Relaxed crystal structures

Ba4Pt (P2/m), relaxed in r2SCAN+rVV10:
{"group": "P2/m", "cell": {"a": 7.5, "b": 4.677, "c": 7.517, "beta": 96.96}, "sites": [["Ba", "2m", 0.2584, 0, 0.7129], ["Ba", "2n", 0.2209, 0.5, 0.1956], ["Pt", "1a", 0, 0, 0]]}

CoPt (P4/mmm), relaxed in r2SCAN+rVV10:
{"group": "P4/mmm", "cell": {"a": 2.666, "c": 3.713}, "sites": [["Co", "1a", 0, 0, 0], ["Pt", "1d", 0.5, 0.5, 0.5]]}

CoPt3 (Pm-3m), relaxed in r2SCAN+rVV10:
{"group": "Pm-3m", "cell": {"a": 3.856}, "sites": [["Co", "1a", 0, 0, 0], ["Pt", "3c", 0, 0.5, 0.5]]}

Pt (Fm-3m), relaxed in r2SCAN+rVV10:
{"group": "Fm-3m", "cell": {"a": 3.925}, "sites": [["Pt", "4a", 0, 0, 0]]}

Pt3Cu (Pm-3m), relaxed in r2SCAN+rVV10:
{"group": "Pm-3m", "cell": {"a": 3.849}, "sites": [["Cu", "1a", 0, 0, 0], ["Pt", "3c", 0, 0.5, 0.5]]}

Gd3Pt5 (P-62m), relaxed in r2SCAN+rVV10:
{"group": "P-62m", "cell": {"a": 6.973, "c": 3.857}, "sites": [["Gd", "3f", 0.3668, 0, 0], ["Pt", "2d", "1/3", "2/3", 0.5], ["Pt", "3g", 0.7737, 0, 0.5]]}

UPt8 (I4/mmm), relaxed in r2SCAN+rVV10:
{"group": "I4/mmm", "cell": {"a": 8.392, "c": 4.106}, "sites": [["U", "2a", 0, 0, 0], ["Pt", "8h", 0.335, 0.335, 0], ["Pt", "8i", 0.3308, 0, 0]]}

UPt8 (I4/mmm), relaxed in r2SCAN:
{"group": "I4/mmm", "cell": {"a": 8.42, "c": 4.128}, "sites": [["U", "2a", 0, 0, 0], ["Pt", "8h", 0.3351, 0.3351, 0], ["Pt", "8i", 0.3304, 0, 0]]}

MnPt7 (Fm-3m), relaxed in r2SCAN+rVV10:
{"group": "Fm-3m", "cell": {"a": 7.828}, "sites": [["Mn", "4a", 0, 0, 0], ["Pt", "4b", 0.5, 0.5, 0.5], ["Pt", "24d", 0, 0.25, 0.25]]}

Pt3Ag (Pm-3m), relaxed in r2SCAN+rVV10:
{"group": "Pm-3m", "cell": {"a": 3.95}, "sites": [["Ag", "1a", 0, 0, 0], ["Pt", "3c", 0, 0.5, 0.5]]}
